Relaxed structures from a DFT study of self-trapped holes (a peroxide at charge +2) in amorphous In-Ga-Zn oxide (In:Ga:Zn = 1:1:4)

They can include metastable forms and reference structures, such as a clean host or a free molecule. Learned potentials proposed many of the starting structures, and made any amorphous part.

A periodic cell (Ga12In12O84Zn48, charge +2), relaxed in r2SCAN:
156
Lattice="12.4607 0 0 0 12.4607 0 0 0 12.4607" pbc="T T T"
O 1.95 2.291 0.007
O 10.835 6.483 0.029
Zn 9.445 10.483 0.039
Zn 5.882 12.171 0.032
Zn 3.761 3.109 0.06
O 2.531 10.018 0.132
Zn 2.326 0.431 0.193
Zn 11.505 8.275 0.234
O 7.863 11.676 0.309
Zn 1.209 5.648 0.369
Zn 7.682 6.034 0.358
Zn 6.901 2.847 0.578
In 2.485 8.061 0.564
O 3.184 4.882 0.683
O 4.157 0.089 0.824
O 11.464 1.478 0.761
Ga 4.492 6.061 1.053
In 0.164 3.054 1.291
O 0.628 7.496 1.25
O 5.517 9.859 1.426
O 8.471 2.002 1.492
O 5.252 3.006 1.539
O 10.194 9.302 1.502
Zn 3.79 10.776 1.518
Ga 11.868 12.331 1.504
O 10.55 3.979 1.612
Ga 10.575 5.853 1.744
O 6.142 6.191 1.745
Zn 8.504 8.364 1.745
O 1.209 11.995 1.652
O 8.864 6.426 1.935
Zn 8.075 0.197 2.062
O 3.572 7.252 2.213
Zn 4.675 1.239 2.313
O 0.991 4.679 2.343
Zn 2.829 3.991 2.476
Zn 5.409 8.172 2.498
O 3.022 2.089 2.868
O 6.18 0.27 3.138
In 9.322 3.016 3.118
Zn 7.466 6.066 3.187
Zn 0.503 7.73 3.193
O 7.228 8.671 3.177
O 3.026 10.274 3.161
Zn 6.647 10.661 3.204
O 11.286 12.002 3.171
Ga 1.359 10.999 3.272
Zn 5.75 3.779 3.382
O 11.308 6.457 3.436
O 8.59 11.238 3.395
O 0.113 2.405 3.492
O 0.168 9.625 3.451
In 10.53 10.085 3.494
O 7.632 4.161 3.63
O 4.08 4.818 3.681
Ga 1.758 1.736 4.098
Ga 3.465 6.514 4.137
In 12.374 4.668 4.197
Zn 11.47 0.995 4.375
O 1.649 6.772 4.412
O 4.782 7.805 4.431
O 9.511 1.472 4.594
O 1.478 12.4 4.58
O 10.386 4.047 4.729
Zn 3.968 9.65 4.677
Zn 5.765 1.089 4.907
O 8.148 6.716 4.898
Zn 10.154 7.085 5.021
O 5.839 10.229 5.002
Zn 8.544 12.272 5.054
O 5.548 2.969 5.246
In 6.703 8.277 5.249
Zn 8.6 4.882 5.336
O 10.603 8.977 5.337
O 2.166 2.716 5.597
Zn 3.763 3.804 5.593
O 4.154 0.326 6.025
O 3.452 5.734 6.094
O 2.717 10.28 6.062
Ga 2.384 12.087 6.184
O 7.035 0.318 6.266
O 11.888 1.316 6.253
O 0.409 4.836 6.257
In 10.087 2.579 6.408
Zn 1.593 6.386 6.362
Zn 5.58 11.441 6.468
O 9.485 11.449 6.633
O 8.412 3.703 6.781
Zn 12.138 9.046 6.814
O 10.001 6.308 6.874
Zn 9.343 9.551 6.862
O 6.344 5.652 7.11
O 7.679 8.546 7.099
In 0.85 2.74 7.234
In 6.431 3.52 7.188
O 4.735 8.107 7.249
Zn 11.043 12.383 7.345
Ga 4.659 6.294 7.363
Zn 8.025 6.526 7.53
O 1.233 7.907 7.548
Zn 11.479 5.239 7.599
O 0.534 10.677 7.591
O 1.99 0.726 7.677
Zn 3.901 1.396 7.673
O 4.34 3.305 7.678
In 3.04 9.221 7.746
Zn 8.213 0.107 7.849
O 11.377 3.364 8.013
O 5.026 10.628 8.141
O 9.738 1.289 8.157
O 10.701 8.911 8.16
Zn 6.163 8.973 8.314
O 12.116 11.337 8.636
Zn 10.241 7.168 8.763
O 1.802 3.429 9.046
O 3.848 5.856 8.991
O 4.959 0.907 9.226
O 6.965 3.29 9.239
Ga 3.516 4.047 9.185
Zn 1.077 0.208 9.309
O 11.872 6.256 9.354
Ga 10.522 2.395 9.483
O 8.58 6.441 9.472
Ga 5.689 11.697 9.482
O 7.493 11.908 9.476
In 0.916 7.684 9.739
O 2.857 8.889 9.76
Zn 11.001 9.929 9.78
O 12.226 1.561 10.027
Zn 8.194 4.551 10.117
O 6.38 8.403 10.064
Ga 5.771 2.283 10.182
Zn 3.782 7.096 10.416
O 10.05 3.917 10.48
Zn 8.281 8.113 10.526
O 4.357 3.372 10.696
Zn 1.061 2.946 10.775
O 9.452 9.619 10.805
Zn 3.227 10.527 10.804
O 1.841 11.931 10.908
O 9.635 1.461 11.018
Zn 11.291 5.31 11.004
O 12.35 9.056 11
Zn 8.14 0.322 11.08
O 5.134 10.917 11.088
O 1.959 6.79 11.316
Zn 11.31 0.613 11.446
O 6.498 1.435 11.652
O 0.201 4.253 11.938
Zn 0.715 10.594 11.9
In 5.937 9.046 11.967
O 7.84 4.294 12.1
O 4.492 7.446 12.168
Zn 9.566 3.031 12.373
O 11.387 11.371 12.404
O 7.679 7.968 12.453

A periodic cell (Ga12In12O84Zn48, charge +2), relaxed in HSE06:
156
Lattice="12.4607 0 0 0 12.4607 0 0 0 12.4607" pbc="T T T"
O 1.951 2.292 0.015
O 10.865 6.468 0.046
Zn 9.455 10.493 0.035
Zn 5.88 12.161 0.021
Zn 3.756 3.126 0.054
O 2.534 10.001 0.127
Zn 2.331 0.43 0.193
Zn 11.513 8.266 0.24
O 7.873 11.69 0.311
Zn 1.203 5.651 0.374
Zn 7.669 6.032 0.368
Zn 6.894 2.846 0.577
In 2.494 8.055 0.554
O 3.179 4.891 0.698
O 4.158 0.077 0.825
O 11.492 1.475 0.786
Ga 4.486 6.068 1.063
O 0.649 7.496 1.25
In 0.166 3.059 1.293
O 5.519 9.849 1.403
O 8.468 2.015 1.497
O 5.246 3.01 1.539
O 10.194 9.305 1.506
Zn 3.79 10.76 1.515
Ga 11.886 12.323 1.51
O 10.549 3.975 1.628
O 6.136 6.191 1.748
Zn 8.506 8.362 1.727
O 1.219 11.98 1.655
Ga 10.579 5.844 1.753
O 8.872 6.426 1.926
Zn 8.07 0.205 2.062
O 3.581 7.271 2.204
Zn 4.667 1.239 2.3
O 0.978 4.666 2.364
Zn 2.825 3.997 2.49
Zn 5.423 8.177 2.49
O 3.027 2.098 2.894
O 6.181 0.283 3.141
In 9.307 3.017 3.118
Zn 7.48 6.069 3.179
Zn 0.513 7.729 3.193
O 7.239 8.677 3.172
O 3.036 10.287 3.172
Zn 6.661 10.672 3.219
O 11.295 11.999 3.171
Ga 1.367 10.996 3.277
Zn 5.74 3.782 3.386
O 11.315 6.439 3.441
O 0.168 9.631 3.444
O 8.603 11.244 3.399
O 0.12 2.403 3.503
In 10.539 10.092 3.485
O 7.627 4.165 3.617
O 4.078 4.836 3.679
Ga 1.76 1.734 4.111
Ga 3.484 6.53 4.14
In 12.335 4.631 4.19
Zn 11.463 1.001 4.37
O 1.697 6.854 4.425
O 4.806 7.806 4.43
O 9.512 1.482 4.59
O 1.491 12.398 4.584
O 10.367 4.035 4.726
Zn 3.97 9.647 4.685
Zn 5.773 1.095 4.923
O 8.144 6.711 4.901
Zn 10.15 7.086 5.025
O 5.845 10.224 5.001
Zn 8.552 12.278 5.059
In 6.721 8.287 5.225
O 5.55 2.978 5.251
Zn 8.575 4.865 5.327
O 10.593 8.981 5.317
O 2.163 2.708 5.612
Zn 3.761 3.801 5.596
O 4.158 0.326 6.032
O 3.457 5.728 6.097
O 2.736 10.285 6.086
O 0.403 4.843 6.222
Ga 2.398 12.088 6.184
O 7.037 0.313 6.267
O 11.879 1.324 6.252
Zn 1.596 6.387 6.338
In 10.081 2.579 6.409
Zn 5.58 11.437 6.466
O 9.481 11.453 6.641
O 8.395 3.676 6.763
Zn 12.128 9.046 6.824
O 10.001 6.298 6.874
Zn 9.342 9.553 6.853
O 6.34 5.649 7.121
O 7.667 8.55 7.077
In 0.846 2.728 7.231
In 6.425 3.531 7.194
O 4.708 8.094 7.27
Zn 11.035 12.392 7.347
Ga 4.655 6.285 7.368
Zn 8.018 6.542 7.527
Zn 11.491 5.233 7.587
O 1.225 7.899 7.557
O 0.503 10.679 7.602
O 1.986 0.714 7.676
Zn 3.895 1.386 7.684
O 4.347 3.294 7.683
In 3.022 9.197 7.743
Zn 8.216 0.114 7.849
O 11.385 3.359 7.998
O 5.047 10.63 8.144
O 9.741 1.303 8.157
O 10.688 8.905 8.156
Zn 6.15 8.967 8.305
O 12.112 11.327 8.623
Zn 10.247 7.152 8.748
O 1.804 3.415 9.036
O 3.851 5.84 8.993
O 4.96 0.898 9.231
O 6.951 3.292 9.236
Ga 3.514 4.037 9.177
Zn 1.066 0.198 9.31
O 11.879 6.258 9.351
Ga 10.529 2.397 9.481
O 8.577 6.453 9.465
Ga 5.7 11.695 9.483
O 7.495 11.931 9.482
In 0.911 7.683 9.742
O 2.843 8.89 9.749
Zn 10.994 9.912 9.779
O 12.224 1.561 10.03
Zn 8.189 4.554 10.11
O 6.373 8.413 10.062
Ga 5.764 2.28 10.175
Zn 3.767 7.091 10.409
O 10.05 3.923 10.461
Zn 8.266 8.12 10.526
O 4.349 3.363 10.688
Zn 1.062 2.941 10.776
O 9.452 9.615 10.811
Zn 3.231 10.522 10.804
O 1.844 11.926 10.908
O 9.639 1.478 11.024
Zn 11.297 5.305 11.002
O 12.352 9.05 10.996
Zn 8.136 0.345 11.088
O 5.139 10.909 11.081
O 1.953 6.798 11.313
Zn 11.306 0.642 11.471
O 6.486 1.439 11.649
O 0.205 4.248 11.946
Zn 0.719 10.593 11.891
In 5.924 9.03 11.959
O 7.837 4.296 12.095
O 4.489 7.432 12.161
Zn 9.548 3.051 12.369
O 7.662 7.965 12.449
O 11.398 11.383 12.406

A periodic cell (Ga12In12O84Zn48), relaxed in r2SCAN:
156
Lattice="12.4607 0 0 0 12.4607 0 0 0 12.4607" pbc="T T T"
O 1.987 2.339 0.023
O 10.791 6.464 0.027
O 7.649 8.01 0.04
Zn 5.854 12.186 0.028
Zn 2.299 0.459 0.131
Zn 3.805 3.141 0.062
O 2.518 10.031 0.136
Zn 11.464 8.259 0.207
O 7.826 11.651 0.271
Zn 1.204 5.67 0.4
Zn 7.594 6.08 0.374
Zn 6.953 2.905 0.497
O 11.489 1.56 0.577
In 2.469 8.079 0.566
O 3.195 4.893 0.707
O 4.125 0.11 0.803
Ga 4.474 6.093 1.087
O 0.61 7.493 1.243
In 0.226 3.051 1.306
O 8.513 2.012 1.408
O 10.143 9.276 1.44
O 5.485 9.897 1.44
Ga 11.798 12.417 1.354
O 5.293 3.013 1.512
Zn 3.755 10.808 1.527
O 1.144 12.037 1.555
O 10.603 3.956 1.667
Ga 10.548 5.824 1.736
O 6.102 6.267 1.812
Zn 8.49 8.335 1.807
O 8.826 6.384 1.947
Zn 8.033 0.227 2.011
O 3.536 7.285 2.225
Zn 4.666 1.265 2.284
O 1.01 4.705 2.373
Zn 2.837 4.025 2.51
Zn 5.395 8.211 2.525
O 3.058 2.134 2.918
O 11.252 12.078 3.042
O 6.162 0.307 3.101
In 9.343 2.986 3.109
O 2.944 10.302 3.146
Zn 7.418 6.017 3.204
Zn 0.459 7.755 3.195
O 7.211 8.707 3.199
Zn 6.637 10.697 3.21
Ga 1.267 11.043 3.179
O 8.543 11.328 3.341
Zn 5.73 3.753 3.37
O 11.298 6.436 3.416
O 0.092 9.657 3.367
In 10.458 10.166 3.377
O 0.158 2.406 3.485
O 7.63 4.1 3.584
O 4.09 4.874 3.696
Ga 1.806 1.744 4.156
In 12.344 4.643 4.199
Ga 3.461 6.575 4.151
Zn 11.532 0.95 4.383
O 1.661 6.891 4.444
O 4.758 7.878 4.441
O 1.44 12.413 4.503
O 9.549 1.452 4.561
O 10.372 4.038 4.733
Zn 3.941 9.753 4.659
Zn 5.673 1.076 4.903
O 8.02 6.638 4.925
Zn 10.06 7.074 4.933
O 10.105 8.969 4.997
O 5.836 10.272 5.004
Zn 8.532 12.289 5.061
O 5.532 2.989 5.222
Zn 8.57 4.821 5.311
In 6.709 8.326 5.276
O 2.146 2.771 5.635
Zn 3.762 3.831 5.618
O 4.118 0.332 5.942
O 3.46 5.771 6.121
O 11.911 1.372 6.25
O 0.403 4.904 6.245
O 2.82 10.271 6.169
O 7.027 0.37 6.275
Ga 1.85 11.865 6.262
In 10.098 2.522 6.412
Zn 1.591 6.441 6.366
Zn 5.508 11.507 6.455
O 9.485 11.475 6.626
Zn 9.458 9.559 6.735
O 0.213 11.068 6.682
O 8.415 3.647 6.751
O 9.995 6.346 6.822
O 7.774 8.532 7.102
Zn 0.037 9.29 7.105
In 6.443 3.408 7.174
O 6.38 5.54 7.172
O 4.944 8.043 7.238
In 0.818 2.748 7.281
Ga 4.725 6.242 7.376
Zn 11.189 12.205 7.398
Zn 8.05 6.478 7.478
Zn 3.822 1.318 7.568
Zn 11.448 5.275 7.561
O 1.375 7.954 7.649
O 1.921 0.674 7.694
O 4.331 3.254 7.671
Zn 8.272 0.094 7.839
In 3.312 9.181 7.791
O 11.338 3.427 8.02
O 9.766 1.297 8.142
O 10.844 8.946 8.064
O 5.122 10.563 8.13
Zn 6.351 8.963 8.351
Zn 10.261 7.24 8.701
O 1.788 3.513 9.039
O 3.893 5.853 9.005
O 4.911 0.875 9.183
O 6.989 3.189 9.212
Ga 3.523 4.039 9.161
Zn 0.94 0.154 9.29
O 11.667 11.632 9.306
O 11.849 6.267 9.362
O 8.639 6.393 9.43
O 7.488 11.865 9.442
Ga 10.536 2.391 9.477
Ga 5.685 11.697 9.458
In 0.949 7.643 9.785
O 2.94 8.892 9.79
Zn 10.94 9.937 9.79
O 12.266 1.702 10.015
Ga 5.739 2.249 10.143
Zn 8.174 4.5 10.142
O 6.316 8.316 10.097
Zn 3.874 7.106 10.429
O 10.007 3.816 10.619
Zn 8.233 7.958 10.559
O 4.341 3.343 10.673
Zn 1.052 2.991 10.788
O 9.433 9.434 10.799
Zn 3.22 10.549 10.816
O 9.663 1.299 10.941
O 1.833 11.932 10.89
Zn 11.255 0.222 10.961
Zn 8.096 0.296 11.042
Zn 11.239 5.279 11.001
O 12.363 9.013 11.012
O 5.138 10.924 11.075
O 2.019 6.773 11.331
O 6.483 1.427 11.628
Zn 0.686 10.593 11.878
O 0.203 4.298 11.964
O 7.481 4.457 11.966
In 5.931 9.081 11.985
O 4.499 7.472 12.209
Zn 9.863 2.654 12.414
Zn 9.376 10.415 12.438
O 11.325 11.324 12.383

A periodic cell (Ga12In12O84Zn48, charge +1, net moment 1 μB), relaxed in HSE06:
156
Lattice="12.4607 0 0 0 12.4607 0 0 0 12.4607" pbc="T T T"
O 1.961 2.322 0.011
Zn 3.786 3.149 0.013
O 10.783 6.454 0.043
Zn 5.877 12.095 0.012
O 7.583 7.831 0.051
O 2.543 9.956 0.109
Zn 9.432 10.442 0.057
Zn 2.336 0.459 0.17
Zn 11.48 8.233 0.187
O 7.88 11.659 0.299
Zn 1.232 5.622 0.36
Zn 6.872 2.786 0.505
Zn 7.654 5.888 0.451
In 2.496 8.002 0.492
O 3.183 4.902 0.7
O 4.155 0.069 0.782
O 11.491 1.455 0.766
Ga 4.503 6.08 1.113
O 0.652 7.446 1.199
In 0.146 3.05 1.279
O 5.479 9.862 1.372
O 8.457 1.997 1.465
O 5.226 2.928 1.474
O 10.171 9.255 1.522
Zn 3.747 10.768 1.476
Ga 11.87 12.303 1.488
O 10.543 3.963 1.605
O 1.206 11.929 1.583
Zn 8.471 8.313 1.742
O 6.125 5.741 1.753
Ga 10.54 5.838 1.761
Zn 8.075 0.193 2.046
O 8.825 6.384 2.004
O 3.596 7.316 2.205
Zn 4.677 1.199 2.283
O 0.972 4.646 2.345
Zn 2.795 3.906 2.444
Zn 5.225 8.424 2.683
O 3.019 2.01 2.887
O 6.222 0.248 3.093
In 9.29 3.023 3.087
Zn 5.75 3.887 3.234
Zn 7.331 6.191 3.249
Zn 0.553 7.673 3.151
O 7.205 8.687 3.18
O 3.112 10.455 3.233
Ga 1.355 10.981 3.229
O 11.338 11.961 3.164
Zn 6.748 10.67 3.287
O 11.334 6.425 3.42
O 0.206 9.581 3.373
O 8.654 11.26 3.403
O 0.174 2.389 3.507
In 10.566 10.053 3.472
O 7.643 4.189 3.585
O 3.994 4.739 3.668
Ga 1.798 1.677 4.158
In 12.345 4.61 4.176
Ga 3.53 6.467 4.172
Zn 11.495 0.995 4.346
O 5.119 7.359 4.324
O 1.745 6.843 4.411
O 9.556 1.487 4.548
O 1.417 12.351 4.579
O 10.382 4.033 4.7
Zn 3.956 10.963 4.849
Zn 5.877 1.149 4.856
O 8.148 6.711 4.95
Zn 10.137 7.053 4.997
O 5.843 10.252 5.025
Zn 8.634 12.291 5.07
O 5.619 3.022 5.175
Zn 8.535 4.824 5.26
In 6.654 8.292 5.304
O 10.576 8.946 5.275
Zn 3.808 3.758 5.552
O 2.228 2.629 5.658
O 4.386 0.223 5.805
O 3.467 5.693 6.11
O 11.913 1.334 6.234
O 0.44 4.841 6.203
O 7.161 0.47 6.281
Zn 1.611 6.409 6.323
O 2.682 10.457 6.252
In 10.12 2.577 6.388
Ga 1.486 11.845 6.39
Zn 5.864 11.505 6.547
O 9.407 11.423 6.671
O 8.445 3.691 6.756
Zn 12.153 9.08 6.769
Zn 9.394 9.522 6.843
O 10.067 6.326 6.875
O 12.451 10.964 6.903
In 6.463 3.423 7.142
O 6.392 5.546 7.145
O 7.731 8.511 7.09
In 0.856 2.743 7.224
O 4.865 8.024 7.191
Ga 4.726 6.212 7.336
Zn 11.055 12.277 7.346
Zn 3.839 1.189 7.43
Zn 8.084 6.458 7.455
O 1.268 7.971 7.517
O 4.361 3.142 7.621
Zn 11.525 5.247 7.584
O 1.888 0.656 7.705
In 3.218 9.157 7.654
Zn 8.278 0.138 7.9
O 11.411 3.376 7.987
O 9.798 1.311 8.131
O 5.202 10.548 8.093
O 10.756 8.93 8.181
Zn 6.275 8.893 8.348
Zn 10.258 7.178 8.744
O 1.809 3.437 9.011
O 3.922 5.767 8.96
O 4.935 0.799 9.093
Ga 3.553 3.953 9.089
O 6.962 3.18 9.191
O 11.742 11.584 9.194
O 11.901 6.277 9.346
Zn 0.999 0.215 9.384
O 8.604 6.384 9.432
Ga 10.561 2.402 9.462
Ga 5.721 11.642 9.471
O 7.521 11.892 9.492
In 0.941 7.713 9.694
O 2.914 8.87 9.671
Zn 10.93 9.917 9.852
O 12.243 1.642 10.091
Ga 5.726 2.171 10.079
Zn 8.184 4.483 10.056
O 6.368 8.31 10.098
O 10.064 3.916 10.438
Zn 3.803 7.014 10.381
O 4.342 3.276 10.625
Zn 8.25 7.935 10.61
Zn 1.091 3.003 10.769
Zn 3.227 10.484 10.778
O 9.486 9.383 10.934
O 1.862 11.908 10.921
O 9.637 1.466 11.001
Zn 11.284 5.321 10.99
O 12.388 9.032 11.003
Zn 8.136 0.338 11.091
O 5.145 10.851 11.055
O 1.977 6.773 11.243
Zn 11.29 0.606 11.437
O 6.448 1.365 11.584
O 0.191 4.266 11.941
Zn 0.716 10.588 11.904
O 7.848 4.215 12.039
In 5.908 8.967 11.981
O 4.491 7.374 12.156
Zn 9.548 3.034 12.338
O 11.36 11.357 12.4
